Relaxed surfaces of W5Ti2BiCs (P4/nmm)

Miller indices refer to the conventional cell with roughly a = 4.5 Å, c = 19.8 Å. A slab's termination, or an adsorbate's site, needn't be the most stable one. Unless it was free, the lattice is the bulk crystal's, which may come from another functional.

A (001) slab (2 Bi, 2 Cs, 4 Ti and 10 W atoms), relaxed in r2SCAN+rVV10:
18
Lattice="4.4866 0 0 0 4.4866 0 0 0 33.2108" pbc="T T F"
Cs 3.365 3.365 8.089
Bi 1.122 1.122 10.129
Ti 3.365 1.122 11.936
Ti 1.122 3.365 11.936
W 1.122 1.122 13.457
W 3.365 3.365 13.48
W 3.365 1.122 15.025
W 1.122 3.365 15.025
W 1.122 1.122 16.596
W 3.365 3.365 16.615
W 3.365 1.122 18.186
W 1.122 3.365 18.186
W 1.122 1.122 19.731
W 3.365 3.365 19.753
Ti 3.365 1.122 21.275
Ti 1.122 3.365 21.275
Bi 3.365 3.365 23.082
Cs 1.122 1.122 25.122

A (101) slab (6 Bi, 6 Cs, 12 Ti and 30 W atoms), relaxed in r2SCAN+rVV10:
54
Lattice="4.4866 0 0 0 20.1787 0 0 0 30.2129" pbc="T T F"
Bi 3.365 13.46 7.346
Ti 1.122 14.717 8.38
Cs 1.122 10.676 8.77
W 3.365 16.083 8.921
W 1.122 17.407 9.46
W 3.365 18.869 9.823
Ti 3.365 13.814 10.325
W 1.122 0.081 10.357
Cs 3.365 5.811 10.496
W 3.365 1.469 10.695
Ti 1.122 2.834 10.949
W 1.122 15.217 10.966
W 3.365 16.692 11.481
Bi 3.365 11.392 11.985
W 1.122 18.189 11.966
W 3.365 19.687 12.432
Ti 1.122 13.053 12.594
W 1.122 1.018 12.855
W 3.365 14.48 13.073
Ti 3.365 2.47 13.207
Bi 1.122 4.213 13.535
W 1.122 15.987 13.58
Cs 1.122 8.8 13.762
W 3.365 17.507 14.063
W 1.122 19.05 14.555
Ti 3.365 12.347 14.758
W 3.365 0.385 15.002
W 1.122 13.808 15.211
Ti 1.122 1.846 15.455
W 3.365 15.322 15.658
W 1.122 16.865 16.15
Cs 3.365 5.394 16.451
W 3.365 18.385 16.633
Bi 3.365 9.98 16.678
Ti 1.122 11.723 17.006
W 1.122 19.892 17.14
W 3.365 13.175 17.358
Ti 3.365 1.141 17.619
W 1.122 14.685 17.781
Bi 1.122 2.801 18.228
W 3.365 16.183 18.247
W 1.122 17.68 18.732
W 3.365 19.155 19.247
Ti 3.365 11.359 19.264
W 1.122 12.724 19.518
Cs 1.122 8.382 19.717
Ti 1.122 0.38 19.888
W 3.365 14.112 19.856
W 1.122 15.503 20.39
W 3.365 16.965 20.753
W 1.122 18.289 21.292
Cs 3.365 3.518 21.443
Ti 3.365 19.655 21.832
Bi 1.122 0.733 22.867

A (100) slab (6 Bi, 6 Cs, 12 Ti and 30 W atoms), relaxed in r2SCAN+rVV10:
54
Lattice="4.4866 0 0 0 19.6736 0 0 0 27.5965" pbc="T T F"
Cs 3.365 12.38 7.015
Bi 3.365 6.037 7.637
Ti 1.122 15.452 8.037
Ti 1.122 4.499 8.215
W 3.365 16.848 8.201
W 3.365 0.099 8.258
W 3.365 3.031 8.286
W 1.122 18.275 8.319
W 1.122 1.602 8.375
Cs 1.122 8.18 9.877
Bi 1.122 13.285 10.036
Ti 3.365 4.731 10.341
Ti 3.365 15.106 10.257
W 1.122 16.605 10.391
W 1.122 0.06 10.5
W 3.365 1.633 10.518
W 1.122 3.196 10.503
W 3.365 18.165 10.465
Cs 3.365 11.331 12.398
Ti 1.122 14.981 12.573
W 3.365 16.509 12.621
W 3.365 0.033 12.707
W 1.122 1.628 12.734
W 3.365 3.217 12.735
Ti 1.122 4.722 12.744
Bi 3.365 6.505 12.696
W 1.122 18.088 12.683
W 3.365 1.586 14.914
Bi 1.122 13.168 14.9
Ti 3.365 14.952 14.853
W 1.122 16.457 14.861
W 3.365 18.046 14.862
W 1.122 19.641 14.89
W 1.122 3.164 14.975
Ti 3.365 4.693 15.024
Cs 1.122 8.342 15.199
W 1.122 1.509 17.132
W 3.365 16.477 17.094
W 1.122 18.04 17.079
W 3.365 19.614 17.096
W 3.365 3.069 17.205
Ti 1.122 4.568 17.339
Ti 1.122 14.943 17.255
Bi 3.365 6.389 17.561
Cs 3.365 11.493 17.719
W 3.365 18.072 19.221
W 3.365 1.399 19.278
W 1.122 16.642 19.311
W 1.122 19.574 19.338
W 1.122 2.825 19.395
Ti 3.365 15.175 19.381
Ti 3.365 4.222 19.56
Bi 1.122 13.637 19.959
Cs 1.122 7.294 20.581

A (111) slab (8 Bi, 8 Cs, 16 Ti and 40 W atoms), relaxed in r2SCAN+rVV10:
72
Lattice="6.345 0 0 3.1725 19.9277 0 0 0 28.4556" pbc="T T F"
Cs 6.345 15.344 5.84
Bi 3.173 13.977 7.547
W 1.601 1.235 8.525
W 4.744 1.235 8.525
Ti 1.496 3.835 8.72
Ti 4.849 3.835 8.72
W 3.173 16.586 9.042
W 6.345 16.824 9.059
W 3.173 19.406 9.565
W 6.345 19.429 9.619
Ti 4.693 14.712 9.879
Ti 7.997 14.712 9.879
Cs 3.173 10.946 9.964
Cs 6.345 7.343 10.066
W 6.345 2.45 10.292
W 3.173 2.483 10.258
Bi 3.173 5.556 10.406
W 4.752 17.598 10.876
W 7.938 17.598 10.876
Bi 6.345 12.624 11.073
W 1.589 0.703 11.553
W 4.756 0.703 11.553
W 3.173 15.676 11.967
W 6.345 15.671 11.961
Ti 1.594 3.75 12.084
Ti 4.751 3.75 12.084
W 3.173 18.777 12.731
W 6.345 18.763 12.732
Ti 4.771 13.828 13.148
Ti 7.919 13.828 13.148
W 3.173 1.939 13.393
W 6.345 1.95 13.395
W 4.759 16.833 13.866
W 7.931 16.833 13.866
Bi 6.345 5.144 14.041
Cs 6.345 9.927 14.087
Cs 3.173 6.97 14.368
Bi 3.173 11.753 14.414
W 1.586 0.065 14.589
W 4.759 0.065 14.589
W 3.173 14.947 15.061
W 6.345 14.958 15.063
Ti 1.599 3.069 15.308
Ti 4.746 3.069 15.308
W 3.173 18.048 15.724
W 6.345 18.062 15.723
Ti 4.767 13.147 16.371
Ti 7.923 13.147 16.371
W 3.173 1.227 16.495
W 6.345 1.222 16.489
W 4.761 16.194 16.902
W 7.929 16.194 16.902
Bi 3.173 4.273 17.383
W 4.752 19.227 17.58
W 7.938 19.227 17.58
Bi 6.345 11.341 18.049
W 3.173 14.448 18.164
W 6.345 14.415 18.198
Cs 3.173 9.555 18.39
Cs 6.345 5.951 18.491
Ti 1.521 2.186 18.577
Ti 4.824 2.186 18.577
W 6.345 17.396 18.837
W 3.173 17.419 18.891
W 3.173 0.074 19.397
W 6.345 0.312 19.414
Ti 4.669 13.062 19.735
Ti 8.021 13.062 19.735
W 4.773 15.663 19.931
W 7.917 15.663 19.931
Bi 6.345 2.92 20.909
Cs 3.173 1.553 22.615

A (103) slab (6 Bi, 6 Cs, 12 Ti and 30 W atoms), relaxed in r2SCAN+rVV10 with the first 28 atoms held:
54
Lattice="4.4866 0 0 0 23.8373 0 0 0 30.9129" pbc="T T F"
Bi 3.365 6.427 12.703
W 1.122 10.49 12.765
Cs 1.122 3.592 13.482
Ti 3.365 19.459 13.466
W 3.365 11.766 13.638
W 1.122 15.642 13.572
Ti 1.122 7.948 13.744
Cs 3.365 23.816 13.728
W 3.365 16.917 14.445
W 1.122 13.079 14.537
Bi 1.122 20.981 14.507
W 3.365 9.204 14.604
Ti 1.122 18.193 15.317
W 3.365 14.375 15.423
W 1.122 10.499 15.49
Ti 3.365 6.682 15.596
W 1.122 15.67 16.309
Bi 3.365 3.893 16.406
W 3.365 11.795 16.376
W 1.122 7.957 16.468
Cs 1.122 1.058 17.185
Ti 3.365 16.926 17.169
W 3.365 9.232 17.341
W 1.122 13.108 17.275
Ti 1.122 5.415 17.447
Cs 3.365 21.283 17.431
W 3.365 14.384 18.148
Bi 1.122 18.448 18.21
Ti 3.365 12.237 8.255
Bi 3.365 9.392 8.898
W 1.122 13.274 9.25
Cs 1.122 6.403 9.566
Ti 1.122 10.653 9.996
W 3.365 14.396 10.111
W 3.365 11.822 10.9
W 1.122 15.703 10.904
W 1.122 13.072 11.828
W 3.365 16.913 11.837
Ti 3.365 9.247 11.867
W 1.122 18.136 12.623
W 3.365 14.364 12.703
W 1.122 10.511 18.21
W 3.365 6.738 18.29
Ti 1.122 15.628 19.046
W 1.122 7.961 19.076
W 3.365 11.802 19.085
W 3.365 9.171 20.008
W 1.122 13.053 20.013
W 1.122 10.478 20.802
Ti 3.365 14.221 20.917
Cs 3.365 18.472 21.347
W 3.365 11.6 21.662
Bi 1.122 15.482 22.015
Ti 1.122 12.637 22.658

A (210) slab (12 Bi, 12 Cs, 24 Ti and 60 W atoms), relaxed in r2SCAN+rVV10:
108
Lattice="10.0323 0 0 0 19.6736 0 0 0 27.4156" pbc="T T F"
Cs 7.178 19.309 5.283
Bi 4.512 14.256 7.231
Cs 7.557 12.242 7.75
Ti 9.636 4.065 8.043
Ti 9.515 15.701 8.014
W 4.712 0.094 8.306
W 4.668 2.714 8.31
W 4.58 17.04 8.252
W 9.719 1.473 8.361
W 9.469 18.366 8.36
Bi 7.465 5.89 8.487
Ti 2.62 15.321 8.971
W 7.408 0.126 9.132
Ti 2.515 4.337 9.084
W 7.568 2.966 9.239
Cs 0.567 7.839 9.226
W 7.497 16.848 9.151
W 2.53 1.577 9.278
W 2.528 18.268 9.256
Bi 0.494 13.533 9.725
Ti 5.514 15.169 9.901
Ti 5.55 4.581 10.103
W 0.514 16.647 10.126
W 0.513 0.037 10.303
W 0.519 3.122 10.261
Cs 3.582 11.59 10.284
W 5.517 18.199 10.306
W 5.523 1.596 10.367
Bi 3.491 6.345 11.017
Ti 8.513 15.102 10.996
Ti 8.505 4.695 11.054
W 3.511 16.576 11.133
W 3.521 3.181 11.238
W 8.514 18.13 11.234
W 3.501 0.037 11.261
W 8.535 1.606 11.279
Cs 6.548 8.232 11.841
Bi 6.507 13.291 11.946
Ti 1.51 14.998 12.08
Ti 1.509 4.702 12.232
W 6.515 16.504 12.157
W 1.497 18.089 12.227
W 6.537 0.013 12.266
W 1.506 1.622 12.275
W 6.535 3.214 12.25
Cs 9.54 11.402 13.001
Ti 4.503 14.976 13.114
W 9.535 0.017 13.23
Bi 9.514 6.453 13.216
W 9.525 16.488 13.155
W 4.506 18.059 13.203
W 4.511 1.621 13.253
W 9.529 3.213 13.253
Ti 4.522 4.716 13.259
W 7.533 1.615 14.213
Bi 2.524 13.221 14.199
Ti 7.517 14.958 14.156
W 2.51 16.461 14.163
W 7.527 18.053 14.162
W 2.503 19.656 14.186
W 2.513 3.185 14.261
Ti 7.536 4.698 14.301
Cs 2.499 8.271 14.414
W 0.501 18.052 15.14
W 5.502 19.661 15.149
W 0.51 1.585 15.189
Ti 0.498 14.972 15.183
W 5.504 16.459 15.165
W 5.524 3.17 15.259
Ti 0.497 4.676 15.336
Bi 5.531 6.382 15.47
Cs 5.49 11.441 15.575
W 3.504 18.068 16.137
W 3.524 1.543 16.182
W 8.518 16.492 16.177
W 8.538 19.637 16.155
W 8.527 3.097 16.282
Ti 3.526 4.572 16.419
Bi 8.548 13.328 16.399
Ti 3.533 14.979 16.362
W 6.516 18.078 17.049
W 6.521 1.475 17.11
Cs 8.456 8.084 17.132
W 1.493 19.636 17.113
W 1.488 16.551 17.155
W 1.493 3.026 17.289
Ti 6.489 15.092 17.313
Ti 6.525 4.505 17.515
Bi 1.512 6.141 17.69
W 9.508 18.096 18.138
W 9.511 1.405 18.159
Cs 1.44 11.835 18.19
W 4.471 16.707 18.177
W 4.542 2.826 18.264
Ti 9.524 15.337 18.331
W 4.631 19.547 18.283
Ti 9.418 4.352 18.445
Bi 4.574 13.783 18.929
W 2.569 1.308 19.056
W 7.371 16.959 19.106
W 2.319 18.2 19.054
W 7.327 19.58 19.11
W 7.459 2.634 19.164
Ti 2.523 3.973 19.401
Ti 2.403 15.608 19.373
Cs 4.482 7.432 19.665
Bi 7.527 5.418 20.185
Cs 4.861 0.365 22.132

A (203) slab (12 Bi, 12 Cs, 24 Ti and 60 W atoms), relaxed in r2SCAN+rVV10 with the first 50 atoms held:
108
Lattice="4.4866 0 0 0 41.5857 0 0 0 31.2101" pbc="T T F"
W 3.365 18.295 12.933
W 1.122 39.088 12.933
Ti 1.122 11.653 13.032
Cs 3.365 25.488 13.022
Ti 3.365 32.446 13.032
W 1.122 19.78 13.441
W 3.365 40.55 13.433
W 3.365 13.093 13.524
W 1.122 33.908 13.532
Ti 1.122 0.427 13.933
Cs 1.122 7.385 13.943
Ti 3.365 21.22 13.933
W 1.122 14.578 14.032
W 3.365 35.37 14.032
W 3.365 16.063 14.54
Bi 1.122 22.964 14.53
W 1.122 36.876 14.547
Bi 3.365 29.976 14.558
Cs 3.365 3.969 15.145
W 1.122 17.569 15.055
W 3.365 38.362 15.055
Ti 3.365 10.927 15.154
Ti 1.122 31.72 15.154
W 3.365 19.031 15.556
W 3.365 33.16 15.647
W 1.122 39.846 15.563
W 1.122 12.389 15.654
Ti 1.122 20.493 16.056
Cs 1.122 27.452 16.065
Ti 3.365 41.286 16.056
W 3.365 13.852 16.155
W 1.122 34.644 16.155
Bi 1.122 1.445 16.653
Bi 3.365 8.457 16.68
W 1.122 15.357 16.67
W 3.365 36.13 16.663
W 3.365 16.843 17.178
W 1.122 37.636 17.178
Ti 1.122 10.201 17.277
Cs 3.365 24.036 17.268
Ti 3.365 30.994 17.277
W 1.122 18.327 17.686
W 3.365 39.098 17.678
W 3.365 11.641 17.769
W 1.122 32.456 17.777
Cs 1.122 5.933 18.188
Ti 3.365 19.767 18.178
Ti 1.122 40.56 18.178
W 1.122 13.126 18.277
W 3.365 33.918 18.277
Cs 3.365 39.41 7.177
Bi 3.365 12.155 7.781
Ti 3.365 34.373 8.716
Ti 1.122 13.424 8.815
Cs 1.122 9.351 9.17
W 3.365 14.782 9.379
W 1.122 35.639 9.377
W 1.122 16.101 9.942
W 3.365 36.931 9.93
Bi 3.365 31.815 10.099
W 3.365 17.568 10.338
W 1.122 38.381 10.313
Ti 3.365 12.48 10.745
Ti 1.122 33.311 10.826
W 1.122 18.977 10.91
W 3.365 39.783 10.907
W 3.365 20.344 11.339
W 1.122 41.157 11.321
W 1.122 13.864 11.41
W 3.365 34.677 11.38
Cs 1.122 29.204 11.485
Ti 1.122 21.746 11.739
Ti 3.365 1.009 11.803
W 3.365 15.329 11.943
W 1.122 36.123 11.95
Bi 1.122 2.679 12.03
Bi 3.365 10.045 12.364
W 1.122 16.819 12.446
W 3.365 37.608 12.447
W 3.365 14.601 18.764
Bi 1.122 21.375 18.846
W 1.122 35.398 18.764
Bi 3.365 28.741 19.181
W 1.122 16.092 19.267
W 3.365 36.883 19.26
Ti 1.122 30.411 19.407
Ti 3.365 9.675 19.471
Cs 3.365 2.217 19.725
W 3.365 17.557 19.8
W 1.122 38.33 19.831
W 1.122 11.077 19.871
W 3.365 31.849 19.889
W 3.365 12.444 20.3
W 1.122 33.224 20.303
Ti 3.365 39.695 20.384
Ti 1.122 18.94 20.465
W 1.122 13.853 20.872
W 3.365 34.625 20.897
Bi 1.122 41.191 21.111
W 3.365 15.32 21.268
W 1.122 36.075 21.28
W 1.122 16.639 21.831
W 3.365 37.367 21.834
Cs 3.365 22.07 22.04
Ti 3.365 17.997 22.395
Ti 1.122 38.633 22.494
Bi 1.122 19.265 23.429
Cs 1.122 33.596 24.033

A (102) slab (6 Bi, 6 Cs, 12 Ti and 30 W atoms), relaxed in r2SCAN+rVV10 with the first 28 atoms held:
54
Lattice="4.4866 0 0 0 21.6233 0 0 0 31.9924" pbc="T T F"
W 1.122 15.582 12.939
Ti 1.122 10.391 13.037
Cs 1.122 6.054 13.524
W 3.365 17.011 13.591
W 3.365 11.776 13.669
W 1.122 18.438 14.242
W 1.122 13.203 14.32
Cs 3.365 2.537 14.386
Ti 3.365 19.823 14.873
W 3.365 14.632 14.971
Ti 3.365 9.46 15.078
W 1.122 16.08 15.632
Bi 1.122 21.5 15.638
W 1.122 10.866 15.719
W 3.365 17.486 16.273
Bi 3.365 6.852 16.354
W 3.365 12.272 16.361
Ti 1.122 18.892 16.914
W 1.122 13.72 17.021
Ti 1.122 8.529 17.119
Cs 1.122 4.192 17.607
W 3.365 15.149 17.673
W 3.365 9.914 17.751
W 1.122 16.576 18.324
W 1.122 11.341 18.402
Cs 3.365 0.675 18.468
Ti 3.365 17.961 18.955
W 3.365 12.77 19.053
Bi 3.365 11.409 7.855
Cs 1.122 8.496 8.952
Ti 1.122 12.56 9.012
W 3.365 13.857 9.704
W 1.122 15.118 10.387
Ti 3.365 11.433 10.845
W 3.365 16.54 10.931
W 1.122 12.747 11.636
W 1.122 17.886 11.641
Bi 3.365 8.844 12.212
W 3.365 19.202 12.204
W 3.365 14.154 12.309
Ti 1.122 20.56 12.739
Ti 3.365 7.792 19.253
W 1.122 14.198 19.684
W 1.122 9.15 19.789
Bi 1.122 19.508 19.781
W 3.365 10.466 20.352
W 3.365 15.605 20.356
W 1.122 11.812 21.062
Ti 1.122 16.919 21.147
W 3.365 13.234 21.606
W 1.122 14.495 22.289
Ti 3.365 15.792 22.98
Cs 3.365 19.856 23.041
Bi 1.122 16.943 24.138

A (201) slab (10 Bi, 10 Cs, 20 Ti and 50 W atoms), relaxed in r2SCAN+rVV10 with the first 30 atoms held:
90
Lattice="4.4866 0 0 0 39.6022 0 0 0 27.309" pbc="T T F"
Bi 1.122 25.385 11.895
Cs 3.365 7.472 12.11
Cs 1.122 30.097 12.432
Bi 3.365 12.184 12.648
Ti 1.122 14.016 12.857
Ti 3.365 33.817 12.857
W 3.365 15.528 13.029
W 1.122 35.352 13.032
W 1.122 17.087 13.207
W 3.365 36.888 13.207
W 3.365 18.647 13.385
W 1.122 38.469 13.387
W 3.365 0.427 13.565
W 1.122 20.228 13.565
W 1.122 1.986 13.743
W 3.365 21.764 13.74
Ti 3.365 3.498 13.915
Ti 1.122 23.299 13.915
Bi 1.122 5.329 14.124
Cs 3.365 27.019 14.339
Cs 1.122 10.042 14.661
Bi 3.365 31.731 14.877
Ti 3.365 13.762 15.085
Ti 1.122 33.563 15.085
W 1.122 15.297 15.26
W 3.365 35.075 15.258
W 3.365 16.833 15.436
W 1.122 36.634 15.436
W 1.122 18.414 15.616
W 3.365 38.194 15.613
Bi 3.365 13.366 7.64
Ti 3.365 34.71 8.281
Ti 1.122 14.789 8.41
W 3.365 16.252 8.642
W 1.122 36.096 8.654
W 1.122 17.67 8.896
W 3.365 37.507 8.88
W 3.365 19.193 8.974
Cs 3.365 26.763 8.994
W 1.122 39.02 8.981
W 1.122 20.687 9.239
W 3.365 0.926 9.255
W 1.122 2.377 9.346
Bi 1.122 5.55 9.29
W 3.365 22.133 9.343
Cs 1.122 10.833 9.421
Ti 3.365 3.88 9.495
Ti 1.122 23.559 9.458
Bi 3.365 32.485 10.22
Ti 3.365 14.293 10.506
Ti 1.122 34.147 10.565
W 1.122 15.814 10.819
W 3.365 35.625 10.789
W 3.365 17.364 11.011
W 1.122 37.177 11.008
W 1.122 18.921 11.185
W 3.365 38.734 11.186
W 1.122 0.695 11.368
W 3.365 20.474 11.364
W 3.365 2.241 11.549
W 1.122 22.018 11.54
Ti 1.122 3.798 11.625
Ti 3.365 23.533 11.658
W 1.122 0.147 15.768
W 3.365 19.956 15.769
W 3.365 1.696 15.955
W 1.122 21.502 15.987
Ti 3.365 22.964 16.203
Ti 1.122 3.215 16.261
Bi 1.122 24.677 16.564
Cs 3.365 6.667 17.308
Ti 1.122 13.659 17.302
Ti 3.365 33.545 17.34
Bi 3.365 11.99 17.433
W 1.122 34.974 17.436
W 3.365 15.179 17.456
W 1.122 16.616 17.561
W 3.365 36.417 17.557
W 3.365 18.119 17.843
Cs 1.122 30.353 17.82
W 1.122 37.916 17.814
W 1.122 19.631 17.913
W 3.365 39.443 17.89
W 1.122 1.262 18.133
W 3.365 21.033 18.165
Ti 3.365 2.724 18.365
Ti 1.122 22.402 18.486
Bi 1.122 4.159 19.12
Cs 3.365 25.444 19.638
Cs 1.122 17.718 21.121
